Relaxed structures from a DFT study of the coincidence interface of Ru(0001) with N-terminated wurtzite AlN(000-1)

They can include metastable forms and reference structures, such as a clean host or a free molecule. Learned potentials proposed many of the starting structures, and made any amorphous part.

A slab (Al36N36Ru84), relaxed in r2SCAN with the first 30 atoms held:
156
Lattice="8.1129 4.684 0 -8.1129 4.684 0 0 0 36.2207" pbc="T T F"
N 0.907 1.561 13.924
N -1.787 3.129 13.924
N 3.621 3.129 13.924
N -4.502 4.696 13.924
N 0.906 4.696 13.924
N 6.315 4.696 13.924
N -1.798 6.245 13.924
N 3.611 6.245 13.924
N 0.917 7.813 13.924
Al -2.706 1.585 14.546
Al 2.703 1.585 14.546
Al -5.38 3.128 14.546
Al 0.029 3.128 14.546
Al -2.706 4.672 14.546
Al 2.702 4.672 14.546
Al -0.001 6.269 14.546
Al -2.675 7.812 14.546
Al -0.002 9.356 14.546
Ru 0.455 0.797 17.043
Ru -3.597 3.128 17.016
Ru -0.9 3.12 17.043
Ru 1.811 3.128 17.016
Ru 4.509 3.12 17.043
Ru -4.938 5.468 17.043
Ru -2.249 5.481 17.043
Ru 0.47 5.468 17.043
Ru 3.16 5.481 17.043
Ru 5.879 5.468 17.043
Ru -0.893 7.812 17.016
Ru 1.804 7.804 17.043
N 0.008 0.005 6.769
N -2.696 1.567 6.769
N 2.713 1.567 6.769
N -5.4 3.128 6.769
N 0.009 3.128 6.769
N 5.417 3.128 6.769
N -2.696 4.689 6.769
N 2.713 4.689 6.769
N 0.008 6.251 6.769
Al 0.91 1.567 7.073
Al -1.794 3.128 7.073
Al 3.614 3.128 7.073
Al -4.499 4.69 7.073
Al 0.91 4.69 7.073
Al 6.318 4.69 7.073
Al -1.794 6.251 7.073
Al 3.614 6.251 7.073
Al 0.91 7.812 7.073
N 0.91 1.567 9.063
N -1.794 3.128 9.063
N 3.615 3.128 9.063
N -4.499 4.69 9.063
N 0.91 4.69 9.063
N 6.318 4.69 9.063
N -1.795 6.25 9.063
N 3.614 6.25 9.063
N 0.91 7.812 9.063
Al 0.008 0.005 9.524
Al -2.696 1.568 9.524
Al 2.712 1.568 9.524
Al -5.399 3.128 9.524
Al 0.009 3.128 9.524
Al 5.418 3.128 9.524
Al -2.696 4.689 9.524
Al 2.712 4.689 9.524
Al 0.008 6.252 9.524
N 0.007 0.004 11.471
N -2.697 1.569 11.471
N 2.712 1.569 11.471
N -5.398 3.128 11.471
N 0.011 3.128 11.471
N 5.419 3.128 11.471
N -2.697 4.688 11.471
N 2.712 4.688 11.471
N 0.007 6.253 11.471
Al 0.908 1.564 11.987
Al -1.791 3.128 11.987
Al 3.618 3.128 11.987
Al -4.5 4.693 11.987
Al 0.908 4.693 11.987
Al 6.317 4.693 11.987
Al -1.796 6.248 11.987
Al 3.613 6.248 11.987
Al 0.913 7.812 11.987
Ru -0.893 1.567 19.12
Ru 1.834 1.571 19.117
Ru -4.957 3.887 19.117
Ru -2.26 3.926 19.117
Ru 0.452 3.887 19.117
Ru 3.149 3.926 19.117
Ru 5.86 3.887 19.117
Ru -3.597 6.251 19.12
Ru -0.87 6.255 19.117
Ru 1.811 6.251 19.12
Ru 4.538 6.255 19.117
Ru 0.444 8.61 19.117
Ru 0.465 0.793 21.236
Ru -3.597 3.128 21.237
Ru -0.902 3.13 21.236
Ru 1.811 3.128 21.237
Ru 4.507 3.13 21.236
Ru -4.946 5.462 21.236
Ru -2.239 5.477 21.236
Ru 0.463 5.462 21.236
Ru 3.169 5.477 21.236
Ru 5.871 5.462 21.236
Ru -0.893 7.812 21.237
Ru 1.802 7.814 21.236
Ru -0.893 1.567 23.385
Ru 1.813 1.567 23.386
Ru -4.95 3.907 23.386
Ru -2.246 3.91 23.386
Ru 0.458 3.907 23.386
Ru 3.163 3.91 23.386
Ru 5.867 3.907 23.386
Ru -3.597 6.251 23.385
Ru -0.891 6.251 23.386
Ru 1.811 6.251 23.385
Ru 4.518 6.251 23.386
Ru 0.458 8.594 23.386
Ru 0.459 0.785 25.529
Ru -3.597 3.128 25.529
Ru -0.891 3.128 25.529
Ru 1.811 3.128 25.529
Ru 4.517 3.128 25.529
Ru -4.95 5.472 25.529
Ru -2.246 5.469 25.529
Ru 0.458 5.472 25.529
Ru 3.163 5.469 25.529
Ru 5.867 5.472 25.529
Ru -0.893 7.812 25.529
Ru 1.813 7.812 25.529
Ru -0.893 1.567 27.662
Ru 1.811 1.567 27.663
Ru -4.949 3.909 27.663
Ru -2.245 3.909 27.663
Ru 0.459 3.909 27.663
Ru 3.164 3.909 27.663
Ru 5.868 3.909 27.663
Ru -3.597 6.251 27.662
Ru -0.893 6.251 27.663
Ru 1.811 6.251 27.662
Ru 4.515 6.251 27.663
Ru 0.459 8.593 27.663
Ru 0.46 0.786 29.711
Ru -3.597 3.128 29.711
Ru -0.892 3.129 29.711
Ru 1.811 3.128 29.711
Ru 4.516 3.129 29.711
Ru -4.95 5.47 29.711
Ru -2.245 5.47 29.711
Ru 0.458 5.47 29.711
Ru 3.164 5.47 29.711
Ru 5.867 5.47 29.711
Ru -0.893 7.812 29.711
Ru 1.812 7.813 29.711

A slab (Al36N36Ru84), relaxed in r2SCAN with the first 30 atoms held:
156
Lattice="8.1129 4.684 0 -8.1129 4.684 0 0 0 36.302" pbc="T T F"
N 0.907 1.561 16.052
N -1.787 3.128 16.052
N 3.621 3.128 16.052
N -4.502 4.695 16.052
N 0.906 4.695 16.052
N 6.315 4.695 16.052
N -1.797 6.245 16.052
N 3.611 6.245 16.052
N 0.917 7.812 16.052
Al -2.706 1.585 16.673
Al 2.703 1.585 16.673
Al -5.38 3.128 16.673
Al 0.029 3.128 16.673
Al -2.706 4.672 16.673
Al 2.702 4.672 16.673
Al -0.001 6.269 16.673
Al -2.675 7.812 16.673
Al -0.002 9.356 16.673
Ru -3.597 3.128 19.143
Ru 1.812 3.128 19.143
Ru -0.893 7.812 19.143
Ru 0.455 0.796 19.171
Ru -0.9 3.12 19.171
Ru 4.509 3.12 19.171
Ru -4.938 5.468 19.171
Ru -2.249 5.48 19.171
Ru 0.47 5.468 19.171
Ru 3.16 5.48 19.171
Ru 5.879 5.468 19.171
Ru 1.805 7.804 19.171
Ru -3.597 3.128 5.952
Ru 1.812 3.128 5.952
Ru -0.893 7.812 5.952
Ru 0.221 0.372 6.64
Ru -0.415 3.128 6.64
Ru 4.993 3.128 6.64
Ru -2.484 5.056 6.64
Ru 2.925 5.056 6.64
Ru -5.188 5.884 6.64
Ru 0.22 5.884 6.64
Ru 5.629 5.884 6.64
Ru 2.289 7.812 6.64
N 0.022 0.029 8.633
N -0.019 3.128 8.633
N 5.39 3.128 8.633
N -2.682 4.713 8.633
N 2.727 4.713 8.633
N -5.386 6.227 8.633
N 0.022 6.227 8.633
N 5.431 6.227 8.633
N 2.686 7.812 8.633
Al 0.92 1.584 9.171
Al -1.814 3.128 9.171
Al 3.594 3.128 9.171
Al -4.488 4.672 9.171
Al 0.92 4.672 9.171
Al 6.329 4.672 9.171
Al -1.784 6.268 9.171
Al 3.624 6.268 9.171
Al 0.89 7.812 9.171
N 0.913 1.572 11.077
N -1.801 3.128 11.077
N 3.608 3.128 11.077
N -4.495 4.684 11.077
N 0.913 4.684 11.077
N 6.322 4.684 11.077
N -1.791 6.256 11.077
N 3.618 6.256 11.077
N 0.904 7.812 11.077
Al 0.01 0.008 11.664
Al -2.694 1.565 11.664
Al -5.402 3.128 11.664
Al 0.006 3.128 11.664
Al 5.415 3.128 11.664
Al -2.694 4.691 11.664
Al 2.714 4.691 11.664
Al -5.399 6.249 11.664
Al 0.01 6.249 11.664
N 0.008 0.005 13.563
N -2.696 1.567 13.563
N 2.713 1.567 13.563
N -5.399 3.128 13.563
N 0.009 3.128 13.563
N 5.418 3.128 13.563
N -2.696 4.689 13.563
N 2.713 4.689 13.563
N 0.008 6.251 13.563
Al 0.909 1.565 14.149
Al -1.792 3.128 14.149
Al 3.617 3.128 14.149
Al -4.5 4.692 14.149
Al 0.909 4.692 14.149
Al 6.317 4.692 14.149
Al -1.795 6.249 14.149
Al 3.613 6.249 14.149
Al 0.913 7.812 14.149
Ru -0.893 1.567 21.244
Ru 1.834 1.571 21.239
Ru -4.957 3.887 21.239
Ru -2.26 3.926 21.239
Ru 0.452 3.887 21.239
Ru 3.149 3.926 21.239
Ru 5.861 3.887 21.239
Ru -3.597 6.251 21.244
Ru -0.87 6.255 21.239
Ru 1.812 6.251 21.244
Ru 4.538 6.255 21.239
Ru 0.444 8.61 21.239
Ru 0.467 0.795 23.358
Ru -3.597 3.128 23.36
Ru -0.904 3.13 23.358
Ru 1.812 3.128 23.36
Ru 4.505 3.13 23.358
Ru -4.945 5.46 23.358
Ru -2.238 5.479 23.358
Ru 0.463 5.46 23.358
Ru 3.171 5.479 23.358
Ru 5.872 5.46 23.358
Ru -0.893 7.812 23.36
Ru 1.801 7.814 23.358
Ru -0.893 1.567 25.523
Ru 1.815 1.567 25.525
Ru -4.951 3.906 25.525
Ru -2.247 3.911 25.525
Ru 0.458 3.906 25.525
Ru 3.162 3.911 25.525
Ru 5.867 3.906 25.525
Ru -3.597 6.251 25.523
Ru -0.89 6.251 25.525
Ru 1.812 6.251 25.523
Ru 4.519 6.251 25.525
Ru 0.458 8.595 25.525
Ru 0.459 0.785 27.659
Ru -3.597 3.128 27.659
Ru -0.892 3.128 27.659
Ru 1.812 3.128 27.659
Ru 4.517 3.128 27.659
Ru -4.949 5.471 27.659
Ru -2.246 5.469 27.659
Ru 0.459 5.471 27.659
Ru 3.163 5.469 27.659
Ru 5.868 5.471 27.659
Ru -0.893 7.812 27.659
Ru 1.812 7.812 27.659
Ru -0.893 1.567 29.703
Ru 1.81 1.568 29.703
Ru -4.947 3.91 29.703
Ru -2.245 3.907 29.703
Ru 0.461 3.91 29.703
Ru 3.164 3.907 29.703
Ru 5.87 3.91 29.703
Ru -3.597 6.251 29.703
Ru -0.895 6.252 29.703
Ru 1.812 6.251 29.703
Ru 4.514 6.252 29.703
Ru 0.459 8.591 29.703

A slab (Al36N36Ru84, net moment 4.7 μB), relaxed in r2SCAN with the first 30 atoms held:
156
Lattice="8.1129 4.684 0 -8.1129 4.684 0 0 0 36.302" pbc="T T F"
N 0.907 1.56 16.052
N -1.787 3.128 16.052
N 3.622 3.128 16.052
N -4.502 4.695 16.052
N 0.907 4.695 16.052
N 6.315 4.695 16.052
N -1.797 6.244 16.052
N 3.612 6.244 16.052
N 0.918 7.812 16.052
Al -2.705 1.585 16.673
Al 2.703 1.585 16.673
Al -5.379 3.128 16.673
Al 0.029 3.128 16.673
Al -2.706 4.672 16.673
Al 2.703 4.672 16.673
Al -0.001 6.269 16.673
Al -2.675 7.812 16.673
Al -0.001 9.356 16.673
Ru -3.597 3.128 19.143
Ru 1.812 3.128 19.143
Ru -0.892 7.812 19.143
Ru 0.456 0.796 19.171
Ru -0.899 3.119 19.171
Ru 4.509 3.119 19.171
Ru -4.938 5.468 19.171
Ru -2.248 5.48 19.171
Ru 0.471 5.468 19.171
Ru 3.16 5.48 19.171
Ru 5.879 5.468 19.171
Ru 1.805 7.803 19.171
Ru -3.597 3.128 5.879
Ru 1.812 3.128 5.879
Ru -0.892 7.812 5.879
Ru 0.225 0.379 6.639
Ru -0.422 3.128 6.639
Ru 4.987 3.128 6.639
Ru -2.48 5.063 6.639
Ru 2.929 5.063 6.639
Ru -5.184 5.877 6.639
Ru 0.225 5.877 6.639
Ru 5.633 5.877 6.639
Ru 2.282 7.812 6.639
N 0.021 0.027 8.631
N -0.016 3.128 8.631
N 5.393 3.128 8.631
N -2.683 4.711 8.631
N 2.726 4.711 8.631
N -5.387 6.229 8.631
N 0.021 6.229 8.631
N 5.43 6.229 8.631
N 2.689 7.812 8.631
Al 0.919 1.582 9.171
Al -1.811 3.128 9.171
Al 3.598 3.128 9.171
Al -4.49 4.674 9.171
Al 0.919 4.674 9.171
Al 6.328 4.674 9.171
Al -1.785 6.266 9.171
Al 3.623 6.266 9.171
Al 0.893 7.812 9.171
N 0.914 1.572 11.075
N -1.8 3.128 11.075
N 3.609 3.128 11.075
N -4.495 4.684 11.075
N 0.914 4.684 11.075
N 6.322 4.684 11.075
N -1.791 6.256 11.075
N 3.618 6.256 11.075
N 0.904 7.812 11.075
Al 0.01 0.007 11.664
Al -2.694 1.565 11.664
Al -5.402 3.128 11.664
Al 0.007 3.128 11.664
Al 5.416 3.128 11.664
Al -2.694 4.691 11.664
Al 2.714 4.691 11.664
Al -5.399 6.249 11.664
Al 0.01 6.249 11.664
N 0.009 0.005 13.561
N -2.696 1.567 13.561
N 2.713 1.567 13.561
N -5.399 3.128 13.561
N 0.01 3.128 13.561
N 5.418 3.128 13.561
N -2.695 4.689 13.561
N 2.713 4.689 13.561
N 0.009 6.251 13.561
Al 0.909 1.564 14.151
Al -1.791 3.128 14.151
Al 3.617 3.128 14.151
Al -4.499 4.692 14.151
Al 0.909 4.692 14.151
Al 6.318 4.692 14.151
Al -1.795 6.248 14.151
Al 3.613 6.248 14.151
Al 0.913 7.812 14.151
Ru -0.892 1.567 21.244
Ru 1.834 1.571 21.239
Ru -4.956 3.887 21.239
Ru -2.26 3.926 21.239
Ru 0.452 3.887 21.239
Ru 3.149 3.926 21.239
Ru 5.861 3.887 21.239
Ru -3.597 6.251 21.244
Ru -0.87 6.255 21.239
Ru 1.812 6.251 21.244
Ru 4.539 6.255 21.239
Ru 0.445 8.61 21.239
Ru 0.467 0.795 23.358
Ru -3.597 3.128 23.36
Ru -0.903 3.13 23.358
Ru 1.812 3.128 23.36
Ru 4.505 3.13 23.358
Ru -4.945 5.46 23.358
Ru -2.237 5.479 23.358
Ru 0.464 5.46 23.358
Ru 3.171 5.479 23.358
Ru 5.872 5.46 23.358
Ru -0.892 7.812 23.36
Ru 1.801 7.814 23.358
Ru -0.892 1.567 25.523
Ru 1.815 1.567 25.525
Ru -4.95 3.906 25.525
Ru -2.246 3.911 25.525
Ru 0.458 3.906 25.525
Ru 3.162 3.911 25.525
Ru 5.867 3.906 25.525
Ru -3.597 6.251 25.523
Ru -0.889 6.251 25.525
Ru 1.812 6.251 25.523
Ru 4.519 6.251 25.525
Ru 0.458 8.595 25.525
Ru 0.459 0.785 27.659
Ru -3.597 3.128 27.659
Ru -0.891 3.128 27.659
Ru 1.812 3.128 27.659
Ru 4.517 3.128 27.659
Ru -4.949 5.471 27.659
Ru -2.245 5.469 27.659
Ru 0.46 5.471 27.659
Ru 3.163 5.469 27.659
Ru 5.868 5.471 27.659
Ru -0.892 7.812 27.659
Ru 1.813 7.812 27.659
Ru -0.892 1.567 29.703
Ru 1.81 1.568 29.702
Ru -4.947 3.91 29.702
Ru -2.245 3.906 29.702
Ru 0.462 3.91 29.702
Ru 3.164 3.906 29.702
Ru 5.87 3.91 29.702
Ru -3.597 6.251 29.703
Ru -0.894 6.252 29.702
Ru 1.812 6.251 29.703
Ru 4.514 6.252 29.702
Ru 0.46 8.59 29.702

A periodic cell (Al36N36Ru84), relaxed in r2SCAN with the first 30 atoms held:
156
Lattice="8.1129 4.684 0 -8.1129 4.684 0 0 0 25.2926" pbc="T T T"
Ru 0.454 0.797 1.28
Ru -3.598 3.129 1.252
Ru -0.901 3.12 1.28
Ru 1.81 3.129 1.252
Ru 4.508 3.12 1.28
Ru -4.939 5.469 1.28
Ru -2.25 5.481 1.28
Ru 0.469 5.469 1.28
Ru 3.159 5.481 1.28
Ru 5.878 5.469 1.28
Ru -0.894 7.813 1.252
Ru 1.803 7.804 1.28
N 0.906 1.561 23.453
N -1.788 3.129 23.453
N 3.62 3.129 23.453
N -4.503 4.696 23.453
N 0.905 4.696 23.453
N 6.314 4.696 23.453
N -1.799 6.245 23.453
N 3.61 6.245 23.453
N 0.916 7.813 23.453
Al -2.707 1.585 24.075
Al 2.702 1.585 24.075
Al -5.381 3.128 24.075
Al 0.028 3.128 24.075
Al -2.707 4.673 24.075
Al 2.701 4.673 24.075
Al -0.002 6.269 24.075
Al -2.676 7.812 24.075
Al -0.003 9.357 24.075
Ru -0.894 1.567 3.359
Ru 1.834 1.571 3.356
Ru -4.959 3.887 3.356
Ru -2.261 3.928 3.356
Ru 0.45 3.887 3.356
Ru 3.147 3.928 3.356
Ru 5.858 3.887 3.356
Ru -3.598 6.251 3.359
Ru -0.87 6.255 3.356
Ru 1.81 6.251 3.359
Ru 4.538 6.255 3.356
Ru 0.443 8.612 3.356
Ru 0.464 0.793 5.473
Ru -3.598 3.129 5.476
Ru -0.902 3.131 5.473
Ru 1.81 3.129 5.476
Ru 4.506 3.131 5.473
Ru -4.948 5.462 5.473
Ru -2.24 5.477 5.473
Ru 0.461 5.462 5.473
Ru 3.168 5.477 5.473
Ru 5.869 5.462 5.473
Ru -0.894 7.813 5.476
Ru 1.802 7.815 5.473
Ru -0.894 1.567 7.616
Ru 1.812 1.566 7.62
Ru -4.952 3.909 7.62
Ru -2.246 3.911 7.62
Ru 0.457 3.909 7.62
Ru 3.163 3.911 7.62
Ru 5.865 3.909 7.62
Ru -3.598 6.251 7.616
Ru -0.893 6.25 7.62
Ru 1.81 6.251 7.616
Ru 4.516 6.25 7.62
Ru 0.458 8.595 7.62
Ru 0.451 0.781 9.769
Ru -3.598 3.129 9.771
Ru -0.886 3.125 9.769
Ru 1.81 3.129 9.771
Ru 4.523 3.125 9.769
Ru -4.951 5.48 9.769
Ru -2.254 5.465 9.769
Ru 0.457 5.48 9.769
Ru 3.155 5.465 9.769
Ru 5.866 5.48 9.769
Ru -0.894 7.813 9.771
Ru 1.819 7.809 9.769
Ru -0.894 1.567 11.911
Ru 1.78 1.556 11.89
Ru -4.945 3.941 11.89
Ru -2.221 3.889 11.89
Ru 0.463 3.941 11.89
Ru 3.187 3.889 11.89
Ru 5.872 3.941 11.89
Ru -0.924 6.24 11.89
Ru 4.485 6.24 11.89
Ru -3.598 6.251 11.911
Ru 1.81 6.251 11.911
Ru 0.483 8.573 11.89
Ru -3.598 3.129 13.901
Ru 1.81 3.129 13.901
Ru -0.894 7.813 13.901
Ru 0.381 0.657 13.957
Ru -0.743 3.126 13.957
Ru 4.666 3.126 13.957
Ru -2.323 5.341 13.957
Ru 3.085 5.341 13.957
Ru -5.024 5.602 13.957
Ru 0.385 5.602 13.957
Ru 5.793 5.602 13.957
Ru 1.961 7.81 13.957
N 0.012 0.024 16.029
N -2.684 1.554 16.029
N -0.01 3.124 16.029
N 5.398 3.124 16.029
N -2.692 4.708 16.029
N 2.717 4.708 16.029
N -5.388 6.238 16.029
N 0.02 6.238 16.029
N 2.694 7.808 16.029
Al 0.913 1.572 16.58
Al -1.801 3.13 16.58
Al 3.607 3.13 16.58
Al -4.498 4.684 16.58
Al 0.911 4.684 16.58
Al 6.319 4.684 16.58
Al -1.791 6.256 16.58
Al 3.617 6.256 16.58
Al 0.903 7.814 16.58
N 0.912 1.572 18.487
N -1.801 3.13 18.487
N 3.608 3.13 18.487
N -4.498 4.685 18.487
N 0.911 4.685 18.487
N 6.32 4.685 18.487
N -1.792 6.256 18.487
N 3.617 6.256 18.487
N 0.903 7.814 18.487
Al 0.008 0.008 19.065
Al -2.696 1.566 19.065
Al 2.713 1.566 19.065
Al -5.403 3.128 19.065
Al 0.005 3.128 19.065
Al 5.414 3.128 19.065
Al -2.696 4.692 19.065
Al 2.713 4.692 19.065
Al 0.009 6.25 19.065
N 0.007 0.005 20.968
N -2.697 1.568 20.968
N 2.712 1.568 20.968
N -5.4 3.129 20.968
N 0.008 3.129 20.968
N 5.417 3.129 20.968
N -2.697 4.689 20.968
N 2.711 4.689 20.968
N 0.007 6.252 20.968
Al 0.908 1.565 21.548
Al -1.793 3.129 21.548
Al 3.616 3.129 21.548
Al -4.501 4.692 21.548
Al 0.907 4.692 21.548
Al 6.316 4.692 21.548
Al -1.797 6.249 21.548
Al 3.612 6.249 21.548
Al 0.912 7.813 21.548

A slab (Al36N36Ru84, net moment 5.8 μB), relaxed in r2SCAN with the first 30 atoms held:
156
Lattice="8.1129 4.684 0 -8.1129 4.684 0 0 0 36.2207" pbc="T T F"
N 0.907 1.561 13.924
N -1.787 3.129 13.924
N 3.621 3.129 13.924
N -4.502 4.696 13.924
N 0.906 4.696 13.924
N 6.315 4.696 13.924
N -1.798 6.245 13.924
N 3.611 6.245 13.924
N 0.917 7.813 13.924
Al -2.706 1.585 14.546
Al 2.703 1.585 14.546
Al -5.38 3.128 14.546
Al 0.029 3.128 14.546
Al -2.706 4.672 14.546
Al 2.702 4.672 14.546
Al -0.001 6.269 14.546
Al -2.675 7.812 14.546
Al -0.002 9.356 14.546
Ru 0.455 0.797 17.043
Ru -3.597 3.128 17.016
Ru -0.9 3.12 17.043
Ru 1.811 3.128 17.016
Ru 4.509 3.12 17.043
Ru -4.938 5.468 17.043
Ru -2.249 5.481 17.043
Ru 0.47 5.468 17.043
Ru 3.16 5.481 17.043
Ru 5.879 5.468 17.043
Ru -0.893 7.812 17.016
Ru 1.804 7.804 17.043
N 0.008 0.006 6.576
N -2.696 4.69 6.576
N 2.713 4.69 6.576
N -2.696 1.567 6.721
N 2.713 1.567 6.721
N -5.4 3.129 6.721
N 0.009 3.129 6.721
N 5.417 3.129 6.721
N 0.008 6.251 6.721
Al 0.873 1.505 7.048
Al -1.83 3.191 7.048
Al 3.578 3.191 7.048
Al -4.426 4.69 7.048
Al 0.982 4.69 7.048
Al 6.391 4.69 7.048
Al -1.831 6.189 7.048
Al 3.578 6.189 7.048
Al 0.874 7.875 7.048
N 0.917 1.579 8.996
N -1.787 3.117 8.996
N 3.621 3.117 8.996
N -4.512 4.69 8.996
N 0.896 4.69 8.996
N 6.305 4.69 8.996
N -1.788 6.263 8.996
N 3.621 6.263 8.996
N 0.917 7.801 8.996
Al 0.008 0.005 9.505
Al -2.696 1.568 9.542
Al 2.713 1.568 9.542
Al -5.399 3.129 9.543
Al 0.009 3.129 9.543
Al 5.418 3.129 9.543
Al -2.696 4.689 9.505
Al 2.713 4.689 9.505
Al 0.008 6.252 9.542
N 0.008 0.004 11.44
N -2.697 4.688 11.44
N 2.712 4.688 11.44
N -2.697 1.569 11.459
N 2.712 1.569 11.459
N -5.398 3.128 11.46
N 0.011 3.128 11.46
N 5.419 3.128 11.46
N 0.008 6.253 11.459
Al 0.907 1.562 12.004
Al -1.792 3.13 12.004
Al 3.616 3.13 12.004
Al -4.498 4.693 12.004
Al 0.911 4.693 12.004
Al 6.319 4.693 12.004
Al -1.797 6.246 12.004
Al 3.612 6.246 12.004
Al 0.912 7.814 12.004
Ru -0.893 1.567 19.121
Ru 1.834 1.571 19.117
Ru -4.957 3.887 19.117
Ru -2.26 3.927 19.117
Ru 0.451 3.887 19.117
Ru 3.149 3.927 19.117
Ru 5.86 3.887 19.117
Ru -3.597 6.251 19.121
Ru -0.87 6.255 19.117
Ru 1.811 6.251 19.121
Ru 4.539 6.255 19.117
Ru 0.444 8.611 19.117
Ru 0.465 0.794 21.236
Ru -3.597 3.128 21.237
Ru -0.903 3.13 21.236
Ru 1.811 3.128 21.237
Ru 4.506 3.13 21.236
Ru -4.946 5.461 21.236
Ru -2.239 5.478 21.236
Ru 0.463 5.461 21.236
Ru 3.17 5.478 21.236
Ru 5.871 5.461 21.236
Ru -0.893 7.812 21.237
Ru 1.802 7.814 21.236
Ru -0.893 1.567 23.385
Ru 1.813 1.567 23.386
Ru -4.95 3.907 23.386
Ru -2.246 3.911 23.386
Ru 0.458 3.907 23.386
Ru 3.162 3.911 23.386
Ru 5.867 3.907 23.386
Ru -3.597 6.251 23.385
Ru -0.891 6.251 23.386
Ru 1.811 6.251 23.385
Ru 4.518 6.251 23.386
Ru 0.458 8.595 23.386
Ru 0.458 0.785 25.529
Ru -3.597 3.128 25.529
Ru -0.892 3.128 25.529
Ru 1.811 3.128 25.529
Ru 4.517 3.128 25.529
Ru -4.95 5.472 25.529
Ru -2.246 5.469 25.529
Ru 0.458 5.472 25.529
Ru 3.163 5.469 25.529
Ru 5.867 5.472 25.529
Ru -0.893 7.812 25.529
Ru 1.813 7.812 25.529
Ru -0.893 1.567 27.663
Ru 1.811 1.567 27.663
Ru -4.949 3.909 27.663
Ru -2.245 3.909 27.663
Ru 0.459 3.909 27.663
Ru 3.163 3.909 27.663
Ru 5.868 3.909 27.663
Ru -3.597 6.251 27.663
Ru -0.893 6.251 27.663
Ru 1.811 6.251 27.663
Ru 4.515 6.251 27.663
Ru 0.459 8.593 27.663
Ru 0.459 0.786 29.711
Ru -3.597 3.128 29.711
Ru -0.893 3.129 29.711
Ru 1.811 3.128 29.711
Ru 4.516 3.129 29.711
Ru -4.95 5.471 29.711
Ru -2.245 5.47 29.711
Ru 0.458 5.471 29.711
Ru 3.163 5.47 29.711
Ru 5.867 5.471 29.711
Ru -0.893 7.812 29.711
Ru 1.812 7.813 29.711
